Relaxed surfaces of Sn29La12Ni16Sb3Sr4 (Cmm2)

Miller indices refer to the conventional cell with roughly a = 9.1 Å, b = 9.1 Å, c = 36.7 Å. A slab's termination, or an adsorbate's site, needn't be the most stable one. Unless it was free, the lattice is the bulk crystal's, which may come from another functional.

A (113) slab with H added as an adsorbate (1 H, 24 La, 32 Ni, 6 Sb, 58 Sn and 8 Sr atoms), relaxed in r2SCAN with the first 64 atoms held:
129
Lattice="6.4349 0 0 0.0574 41.4918 0 0 0 25.9465" pbc="T T F"
Sb 3.012 5.252 7.133
Sn 6.118 25.825 7.126
Sn 4.489 15.608 7.176
Ni 1.56 30.288 7.187
Sn 1.297 36.37 7.187
La 1.744 8.435 7.321
Ni 4.664 9.643 7.346
Sn 3.114 11.596 7.348
Sr 4.845 29.114 7.272
Sn 4.786 1.096 7.436
Sn 1.517 1.166 7.419
Sn 6.403 11.469 7.392
La 3.273 18.813 7.375
Ni 6.311 19.957 7.377
Sn 1.594 21.803 7.397
Sn 4.743 21.914 7.38
Sn 3.164 32.211 7.435
Sn 6.438 32.257 7.419
La 0.078 39.596 7.382
Ni 3.16 40.707 7.358
Sn 5.006 7.244 7.522
Sn 0.099 17.524 7.517
Sb 1.644 27.864 7.544
Sn 3.344 38.269 7.524
Sr 6.331 4.122 7.588
La 1.485 14.439 7.757
La 3.088 24.763 7.787
La 4.74 35.146 7.795
Ni 3.165 2.995 8.271
Ni 4.807 13.379 8.275
Ni 6.438 23.679 8.318
Ni 1.595 34.149 8.297
Ni 1.565 11.067 9.434
Ni 6.368 0.629 9.458
Ni 3.179 21.381 9.455
Ni 4.802 31.754 9.454
Sn 6.377 6.55 9.981
Sn 1.567 16.91 9.986
Sn 3.189 27.186 10.038
Sn 4.81 37.659 9.987
La 4.743 9.887 10.078
La 6.397 20.186 10.083
Sr 1.586 30.504 10.11
La 3.208 40.971 10.062
Sn 1.546 2.484 10.301
Sn 4.762 2.504 10.287
Sn 3.17 12.898 10.279
Sn 6.387 12.898 10.279
Sn 1.576 23.215 10.308
Sn 4.792 23.196 10.319
Sn 3.198 33.606 10.299
Sn 6.416 33.587 10.308
Sr 3.16 5.576 10.493
Sn 1.51 8.859 10.533
La 4.785 15.907 10.517
La 6.406 26.249 10.531
La 1.594 36.613 10.535
Sn 3.179 19.183 10.61
Sb 4.803 29.533 10.624
Sn 6.425 39.929 10.61
Ni 6.377 4.332 11.146
Ni 1.558 14.717 11.149
Ni 4.812 35.465 11.138
Ni 3.189 25.013 11.181
Ni 3.142 2.195 12.34
Ni 4.764 12.603 12.32
Ni 6.41 22.948 12.348
Ni 1.595 33.273 12.325
Sb 3.167 8.071 12.826
Sn 4.815 18.414 12.796
Sn 1.643 39.168 12.755
La 6.371 1.008 12.872
La 1.589 11.382 12.867
La 3.179 21.712 12.905
Sn 6.427 28.705 12.853
Sr 4.838 32.017 13.003
Sn 4.808 4.022 13.149
Sn 1.522 4.063 13.183
Sn 3.14 14.44 13.167
Sn 6.416 14.413 13.155
Sn 1.627 24.745 13.19
Sn 4.762 24.76 13.195
Sn 3.218 35.106 13.197
Sn 6.405 35.123 13.191
Sr 6.378 7.136 13.369
La 4.834 38.156 13.422
Sn 3.229 41.448 13.447
Sn 4.854 10.392 13.466
La 1.584 17.462 13.458
Sn 6.424 20.708 13.462
La 3.202 27.835 13.491
Sb 1.666 31.024 13.495
Ni 4.794 16.223 13.93
Ni 6.417 26.521 13.939
Ni 1.594 36.986 13.862
Ni 3.188 5.857 14.001
Ni 6.386 3.479 15.195
Ni 1.532 13.983 15.174
Ni 3.171 24.305 15.226
Ni 4.803 34.642 15.22
La 3.203 2.468 15.63
La 4.836 12.892 15.668
La 0.059 23.201 15.684
Sn 6.359 9.719 15.863
Sr 1.632 33.473 15.873
Sn 4.669 40.835 15.933
Sn 4.743 5.32 16.046
Sn 1.44 20.137 15.965
Sn 0.056 36.472 16.005
Sn 3.141 36.538 15.982
La 1.518 39.53 16.015
Sn 1.518 5.404 16.068
Sn 3.242 15.755 16.071
Sn 6.351 15.839 16.054
Ni 1.639 17.694 16.093
La 4.713 18.849 16.051
Sn 4.9 26.083 16.098
Sn 1.531 26.202 16.06
Ni 3.303 28.014 16.115
La 6.268 29.287 16.065
Ni 4.861 38.391 16.075
Sn 0.228 1.233 16.242
Sr 3.125 8.499 16.213
Sn 2.921 30.43 16.234
Sn 1.781 11.766 16.281
Sn 3.49 22.049 16.265
Sb 4.968 32.384 16.369
Ni 6.221 7.284 16.468
H 4.982 7.263 17.335

A (113) slab with CO added as an adsorbate (1 C, 24 La, 32 Ni, 1 O, 6 Sb, 58 Sn and 8 Sr atoms), relaxed in r2SCAN with the first 64 atoms held:
130
Lattice="6.4349 0 0 0.0574 41.4918 0 0 0 25.9465" pbc="T T F"
Sb 3.012 5.252 7.133
Sn 6.118 25.825 7.126
Sn 4.489 15.608 7.176
Ni 1.56 30.288 7.187
Sn 1.297 36.37 7.187
La 1.744 8.435 7.321
Ni 4.664 9.643 7.346
Sn 3.114 11.596 7.348
Sr 4.845 29.114 7.272
Sn 4.786 1.096 7.436
Sn 1.517 1.166 7.419
Sn 6.403 11.469 7.392
La 3.273 18.813 7.375
Ni 6.311 19.957 7.377
Sn 1.594 21.803 7.397
Sn 4.743 21.914 7.38
Sn 3.164 32.211 7.435
Sn 6.438 32.257 7.419
La 0.078 39.596 7.382
Ni 3.16 40.707 7.358
Sn 5.006 7.244 7.522
Sn 0.099 17.524 7.517
Sb 1.644 27.864 7.544
Sn 3.344 38.269 7.524
Sr 6.331 4.122 7.588
La 1.485 14.439 7.757
La 3.088 24.763 7.787
La 4.74 35.146 7.795
Ni 3.165 2.995 8.271
Ni 4.807 13.379 8.275
Ni 6.438 23.679 8.318
Ni 1.595 34.149 8.297
Ni 1.565 11.067 9.434
Ni 6.368 0.629 9.458
Ni 3.179 21.381 9.455
Ni 4.802 31.754 9.454
Sn 6.377 6.55 9.981
Sn 1.567 16.91 9.986
Sn 3.189 27.186 10.038
Sn 4.81 37.659 9.987
La 4.743 9.887 10.078
La 6.397 20.186 10.083
Sr 1.586 30.504 10.11
La 3.208 40.971 10.062
Sn 1.546 2.484 10.301
Sn 4.762 2.504 10.287
Sn 3.17 12.898 10.279
Sn 6.387 12.898 10.279
Sn 1.576 23.215 10.308
Sn 4.792 23.196 10.319
Sn 3.198 33.606 10.299
Sn 6.416 33.587 10.308
Sr 3.16 5.576 10.493
Sn 1.51 8.859 10.533
La 4.785 15.907 10.517
La 6.406 26.249 10.531
La 1.594 36.613 10.535
Sn 3.179 19.183 10.61
Sb 4.803 29.533 10.624
Sn 6.425 39.929 10.61
Ni 6.377 4.332 11.146
Ni 1.558 14.717 11.149
Ni 4.812 35.465 11.138
Ni 3.189 25.013 11.181
Ni 3.163 2.209 12.338
Ni 4.758 12.603 12.316
Ni 6.41 22.946 12.349
Ni 1.596 33.273 12.326
Sn 4.812 18.413 12.797
Sn 1.649 39.172 12.753
La 6.361 1.012 12.867
Sb 3.153 8.095 12.855
La 1.597 11.379 12.86
La 3.178 21.71 12.905
Sn 6.427 28.705 12.854
Sr 4.84 32.018 13.002
Sn 1.516 4.05 13.179
Sn 4.815 4.044 13.172
Sn 3.139 14.439 13.17
Sn 6.412 14.408 13.155
Sn 1.628 24.742 13.191
Sn 4.763 24.758 13.196
Sn 3.219 35.108 13.197
Sn 6.408 35.124 13.19
Sr 6.381 7.149 13.378
Sn 4.87 10.384 13.44
La 4.838 38.158 13.421
La 1.58 17.456 13.458
Sn 6.423 20.705 13.462
La 3.201 27.834 13.492
Sb 1.669 31.023 13.495
Sn 3.221 41.464 13.455
Ni 4.794 16.222 13.93
Ni 6.418 26.52 13.938
Ni 1.596 36.99 13.862
Ni 3.173 5.861 13.957
Ni 6.361 3.481 15.201
Ni 1.528 13.959 15.172
Ni 3.171 24.297 15.226
Ni 4.806 34.645 15.22
La 3.246 2.475 15.644
La 4.824 12.859 15.666
La 0.059 23.196 15.685
Sn 6.328 9.67 15.856
Sr 1.633 33.473 15.874
Sn 4.688 40.841 15.923
Sn 1.539 5.366 16.006
Sn 4.811 5.437 16.004
Sn 1.44 20.125 15.96
Sn 0.06 36.474 16.006
Sn 3.145 36.54 15.981
La 1.531 39.531 16.015
Sn 3.236 15.737 16.069
Sn 6.346 15.817 16.051
Ni 1.63 17.679 16.094
La 4.71 18.832 16.052
Sn 4.898 26.08 16.095
Sn 1.531 26.197 16.06
Ni 3.301 28.013 16.115
La 6.265 29.287 16.065
Ni 4.865 38.395 16.071
Sn 0.259 1.236 16.23
Sn 2.92 30.429 16.236
Sr 3.117 8.459 16.304
Sn 1.747 11.735 16.277
Sn 3.489 22.038 16.264
Sb 4.968 32.383 16.367
Ni 6.431 7.3 16.705
C 0.155 7.418 18.429
O 0.257 7.482 19.577

A (113) slab with CO added as an adsorbate (1 C, 24 La, 32 Ni, 1 O, 6 Sb, 58 Sn and 8 Sr atoms), relaxed in r2SCAN with the first 64 atoms held:
130
Lattice="6.4349 0 0 0.0574 41.4918 0 0 0 25.9465" pbc="T T F"
Sb 3.012 5.252 7.133
Sn 6.118 25.825 7.126
Sn 4.489 15.608 7.176
Ni 1.56 30.288 7.187
Sn 1.297 36.37 7.187
La 1.744 8.435 7.321
Ni 4.664 9.643 7.346
Sn 3.114 11.596 7.348
Sr 4.845 29.114 7.272
Sn 4.786 1.096 7.436
Sn 1.517 1.166 7.419
Sn 6.403 11.469 7.392
La 3.273 18.813 7.375
Ni 6.311 19.957 7.377
Sn 1.594 21.803 7.397
Sn 4.743 21.914 7.38
Sn 3.164 32.211 7.435
Sn 6.438 32.257 7.419
La 0.078 39.596 7.382
Ni 3.16 40.707 7.358
Sn 5.006 7.244 7.522
Sn 0.099 17.524 7.517
Sb 1.644 27.864 7.544
Sn 3.344 38.269 7.524
Sr 6.331 4.122 7.588
La 1.485 14.439 7.757
La 3.088 24.763 7.787
La 4.74 35.146 7.795
Ni 3.165 2.995 8.271
Ni 4.807 13.379 8.275
Ni 6.438 23.679 8.318
Ni 1.595 34.149 8.297
Ni 1.565 11.067 9.434
Ni 6.368 0.629 9.458
Ni 3.179 21.381 9.455
Ni 4.802 31.754 9.454
Sn 6.377 6.55 9.981
Sn 1.567 16.91 9.986
Sn 3.189 27.186 10.038
Sn 4.81 37.659 9.987
La 4.743 9.887 10.078
La 6.397 20.186 10.083
Sr 1.586 30.504 10.11
La 3.208 40.971 10.062
Sn 1.546 2.484 10.301
Sn 4.762 2.504 10.287
Sn 3.17 12.898 10.279
Sn 6.387 12.898 10.279
Sn 1.576 23.215 10.308
Sn 4.792 23.196 10.319
Sn 3.198 33.606 10.299
Sn 6.416 33.587 10.308
Sr 3.16 5.576 10.493
Sn 1.51 8.859 10.533
La 4.785 15.907 10.517
La 6.406 26.249 10.531
La 1.594 36.613 10.535
Sn 3.179 19.183 10.61
Sb 4.803 29.533 10.624
Sn 6.425 39.929 10.61
Ni 6.377 4.332 11.146
Ni 1.558 14.717 11.149
Ni 4.812 35.465 11.138
Ni 3.189 25.013 11.181
Ni 3.165 2.204 12.334
Ni 4.756 12.605 12.315
Ni 6.41 22.946 12.349
Ni 1.596 33.273 12.325
Sn 4.812 18.414 12.796
Sn 1.65 39.169 12.752
La 6.359 1.01 12.866
Sb 3.143 8.097 12.878
La 1.594 11.379 12.859
La 3.179 21.711 12.904
Sn 6.427 28.704 12.854
Sr 4.84 32.017 13.002
Sn 1.516 4.042 13.171
Sn 4.812 4.044 13.172
Sn 3.139 14.441 13.169
Sn 6.411 14.408 13.153
Sn 1.628 24.742 13.191
Sn 4.763 24.758 13.196
Sn 3.218 35.107 13.197
Sn 6.407 35.124 13.19
Sr 6.374 7.149 13.376
Sn 4.863 10.385 13.434
La 4.838 38.156 13.422
La 1.58 17.456 13.458
Sn 6.423 20.706 13.462
La 3.202 27.833 13.491
Sb 1.669 31.023 13.494
Sn 3.217 41.462 13.457
Ni 4.796 16.224 13.929
Ni 6.418 26.519 13.939
Ni 1.595 36.99 13.863
Ni 3.179 5.856 13.968
Ni 6.349 3.466 15.194
Ni 1.527 13.956 15.169
Ni 3.171 24.297 15.226
Ni 4.806 34.642 15.219
La 3.253 2.473 15.646
La 4.824 12.862 15.663
La 0.06 23.196 15.685
Sn 6.324 9.68 15.84
Sr 1.634 33.471 15.873
Sn 4.686 40.836 15.925
Sn 1.542 5.339 15.968
Sn 4.823 5.437 16.035
Sn 6.348 15.817 16.05
Sn 1.441 20.126 15.961
Sn 0.06 36.47 16.007
Sn 3.145 36.537 15.981
La 1.53 39.526 16.016
Sn 3.235 15.737 16.066
Ni 1.632 17.68 16.093
La 4.71 18.831 16.05
Sn 4.899 26.079 16.096
Sn 1.532 26.197 16.06
Ni 3.302 28.013 16.114
La 6.265 29.286 16.065
Ni 4.866 38.391 16.071
Sn 0.261 1.228 16.226
Sn 2.92 30.428 16.236
Sn 1.75 11.734 16.269
Sn 3.49 22.039 16.264
Sr 3.151 8.474 16.408
Sb 4.969 32.381 16.367
Ni 0.051 7.305 16.675
C 0.932 7.642 18.115
O 1.819 7.954 18.82

A (113) slab with CO added as an adsorbate (1 C, 24 La, 32 Ni, 1 O, 6 Sb, 58 Sn and 8 Sr atoms), relaxed in r2SCAN with the first 64 atoms held:
130
Lattice="6.4349 0 0 0.0574 41.4918 0 0 0 25.9465" pbc="T T F"
Sb 4.943 32.35 7.117
Sn 0.238 1.208 7.188
Ni 6.408 7.261 7.163
Sn 1.769 11.733 7.172
Sn 3.484 22.009 7.176
Sr 3.112 8.449 7.262
Sn 4.866 26.022 7.341
Sn 2.902 30.384 7.306
Sn 1.533 5.304 7.414
Sn 4.798 5.359 7.448
Sn 3.221 15.713 7.388
Sn 6.38 15.792 7.399
Ni 1.642 17.657 7.387
La 4.704 18.794 7.377
Sn 1.571 26.152 7.382
Ni 3.32 27.982 7.383
La 6.233 29.232 7.37
Sn 6.454 36.422 7.421
Sn 3.183 36.489 7.438
Ni 4.865 38.368 7.357
La 1.515 39.48 7.384
Sn 1.442 20.092 7.515
Sn 4.681 40.805 7.523
Sn 6.312 9.701 7.55
Sr 1.623 33.455 7.603
La 3.224 2.425 7.802
La 4.823 12.862 7.77
La 0.055 23.17 7.757
Ni 6.37 3.424 8.3
Ni 1.549 13.933 8.317
Ni 3.174 24.241 8.277
Ni 4.804 34.596 8.277
Ni 6.416 26.507 9.417
Ni 3.17 5.841 9.458
Ni 4.801 16.207 9.464
Ni 1.603 36.963 9.459
Sn 4.829 10.398 9.985
Sn 6.406 20.68 9.988
Sb 1.593 31.028 9.977
Sn 3.217 41.426 9.989
Sr 6.387 7.073 10.106
La 1.573 17.402 10.085
La 3.198 27.746 10.068
La 4.822 38.111 10.063
Sn 1.558 4.003 10.307
Sn 4.774 3.98 10.298
Sn 3.179 14.395 10.32
Sn 6.397 14.358 10.301
Sn 1.585 24.692 10.281
Sn 4.802 24.712 10.291
Sn 3.208 35.087 10.292
Sn 6.425 35.103 10.3
La 6.377 0.984 10.541
La 3.189 21.679 10.513
Sr 4.811 32.002 10.486
Sb 3.17 8.075 10.633
La 1.596 11.356 10.574
Sn 4.791 18.408 10.611
Sn 6.416 28.68 10.559
Sn 1.605 39.154 10.614
Ni 3.16 2.126 11.141
Ni 6.406 22.878 11.144
Ni 1.595 33.251 11.144
Ni 4.774 12.555 11.181
Ni 6.383 4.287 12.313
Ni 1.56 14.664 12.342
Ni 3.192 24.967 12.318
Ni 4.808 35.376 12.341
Sn 3.154 19.186 12.793
Sn 6.38 39.91 12.757
Sn 1.482 8.845 12.86
La 4.797 15.883 12.897
La 6.397 26.221 12.916
Sb 4.854 29.5 12.901
La 1.611 36.576 12.867
Sr 3.166 5.557 12.972
Sn 1.552 23.167 13.15
Sn 1.572 2.461 13.197
Sn 4.752 2.476 13.206
Sn 3.207 12.862 13.208
Sn 6.352 12.857 13.187
Sn 4.832 23.164 13.18
Sn 3.156 33.545 13.177
Sn 6.456 33.54 13.181
Sn 3.133 27.199 13.385
Sr 1.614 30.436 13.357
La 3.192 40.916 13.425
Sn 6.355 6.521 13.487
La 4.735 9.822 13.452
Sn 1.549 16.901 13.464
La 6.384 20.148 13.469
Sn 4.812 37.611 13.463
Ni 6.38 0.599 13.872
Ni 1.56 11.057 13.924
Ni 3.183 21.371 13.938
Ni 4.796 31.735 13.956
Ni 3.169 2.948 15.229
Ni 4.813 13.327 15.222
Ni 6.459 23.651 15.179
Ni 1.605 34.093 15.209
La 1.478 14.415 15.683
La 3.09 24.766 15.655
La 4.725 35.098 15.656
Sr 6.328 4.097 15.897
Sb 1.653 27.879 15.855
Sn 3.341 38.23 15.929
Sn 4.824 1.041 15.987
Sn 1.483 1.114 16.017
Sn 5.006 7.198 15.988
Sn 6.435 11.423 16.048
Sn 0.101 17.493 15.965
Sn 3.162 32.14 16.008
Sn 6.433 32.194 15.993
La 0.066 39.546 16.019
La 1.722 8.383 16.099
Ni 4.673 9.609 16.118
Sn 3.084 11.544 16.092
La 3.264 18.779 16.053
Ni 6.324 19.937 16.108
Sn 1.629 21.779 16.058
Sn 4.727 21.889 16.082
Ni 3.16 40.675 16.074
Sn 1.278 36.346 16.229
Sb 2.998 5.221 16.336
Sn 4.483 15.582 16.26
Sn 6.149 25.826 16.327
Sr 4.86 29.098 16.304
Ni 1.547 30.254 16.694
C 1.432 30.183 18.421
O 1.356 30.17 19.573

A (113) slab (24 La, 32 Ni, 6 Sb, 58 Sn and 8 Sr atoms), relaxed in r2SCAN with the first 64 atoms held:
128
Lattice="6.4349 0 0 0.0574 41.4918 0 0 0 25.9465" pbc="T T F"
Sb 3.012 5.252 7.133
Sn 6.118 25.825 7.126
Sn 4.489 15.608 7.176
Ni 1.56 30.288 7.187
Sn 1.297 36.37 7.187
La 1.744 8.435 7.321
Ni 4.664 9.643 7.346
Sn 3.114 11.596 7.348
Sr 4.845 29.114 7.272
Sn 4.786 1.096 7.436
Sn 1.517 1.166 7.419
Sn 6.403 11.469 7.392
La 3.273 18.813 7.375
Ni 6.311 19.957 7.377
Sn 1.594 21.803 7.397
Sn 4.743 21.914 7.38
Sn 3.164 32.211 7.435
Sn 6.438 32.257 7.419
La 0.078 39.596 7.382
Ni 3.16 40.707 7.358
Sn 5.006 7.244 7.522
Sn 0.099 17.524 7.517
Sb 1.644 27.864 7.544
Sn 3.344 38.269 7.524
Sr 6.331 4.122 7.588
La 1.485 14.439 7.757
La 3.088 24.763 7.787
La 4.74 35.146 7.795
Ni 3.165 2.995 8.271
Ni 4.807 13.379 8.275
Ni 6.438 23.679 8.318
Ni 1.595 34.149 8.297
Ni 1.565 11.067 9.434
Ni 6.368 0.629 9.458
Ni 3.179 21.381 9.455
Ni 4.802 31.754 9.454
Sn 6.377 6.55 9.981
Sn 1.567 16.91 9.986
Sn 3.189 27.186 10.038
Sn 4.81 37.659 9.987
La 4.743 9.887 10.078
La 6.397 20.186 10.083
Sr 1.586 30.504 10.11
La 3.208 40.971 10.062
Sn 1.546 2.484 10.301
Sn 4.762 2.504 10.287
Sn 3.17 12.898 10.279
Sn 6.387 12.898 10.279
Sn 1.576 23.215 10.308
Sn 4.792 23.196 10.319
Sn 3.198 33.606 10.299
Sn 6.416 33.587 10.308
Sr 3.16 5.576 10.493
Sn 1.51 8.859 10.533
La 4.785 15.907 10.517
La 6.406 26.249 10.531
La 1.594 36.613 10.535
Sn 3.179 19.183 10.61
Sb 4.803 29.533 10.624
Sn 6.425 39.929 10.61
Ni 6.377 4.332 11.146
Ni 1.558 14.717 11.149
Ni 4.812 35.465 11.138
Ni 3.189 25.013 11.181
Ni 3.158 2.199 12.34
Ni 4.764 12.611 12.314
Ni 6.41 22.947 12.349
Ni 1.596 33.271 12.325
Sb 3.178 8.081 12.808
Sn 4.813 18.413 12.796
Sn 1.645 39.168 12.755
La 6.371 1.002 12.866
La 1.587 11.386 12.87
La 3.178 21.712 12.905
Sn 6.426 28.704 12.854
Sr 4.838 32.016 13.003
Sn 1.519 4.047 13.18
Sn 4.807 4.034 13.164
Sn 3.137 14.441 13.17
Sn 6.413 14.418 13.155
Sn 1.627 24.744 13.19
Sn 4.762 24.76 13.196
Sn 3.219 35.105 13.196
Sn 6.407 35.122 13.189
Sr 6.391 7.152 13.37
La 4.836 38.153 13.422
Sn 3.233 41.446 13.444
Sn 4.856 10.401 13.456
La 1.582 17.462 13.459
Sn 6.423 20.707 13.462
La 3.2 27.834 13.492
Sb 1.668 31.022 13.495
Ni 4.789 16.224 13.934
Ni 6.417 26.52 13.94
Ni 1.597 36.986 13.863
Ni 3.162 5.857 13.951
Ni 6.356 3.467 15.187
Ni 1.528 13.985 15.176
Ni 3.17 24.304 15.226
Ni 4.807 34.64 15.219
La 3.233 2.453 15.631
La 4.828 12.884 15.667
La 0.059 23.201 15.684
Sn 6.31 9.736 15.919
Sr 1.632 33.47 15.871
Sn 4.682 40.831 15.928
Sn 4.782 5.407 15.997
Sn 1.44 20.135 15.963
Sn 0.061 36.471 16.004
Sn 3.144 36.534 15.983
La 1.531 39.526 16.015
Sn 1.546 5.343 16.053
Sn 3.239 15.754 16.078
Sn 6.345 15.837 16.056
Ni 1.633 17.691 16.096
La 4.71 18.847 16.053
Sn 4.899 26.083 16.097
Sn 1.53 26.201 16.061
Ni 3.301 28.014 16.118
La 6.264 29.288 16.064
Ni 4.863 38.387 16.076
Sn 0.247 1.23 16.232
Sr 3.113 8.486 16.182
Sn 2.918 30.429 16.237
Ni 6.41 7.297 16.3
Sn 1.772 11.767 16.281
Sn 3.49 22.048 16.265
Sb 4.967 32.381 16.369
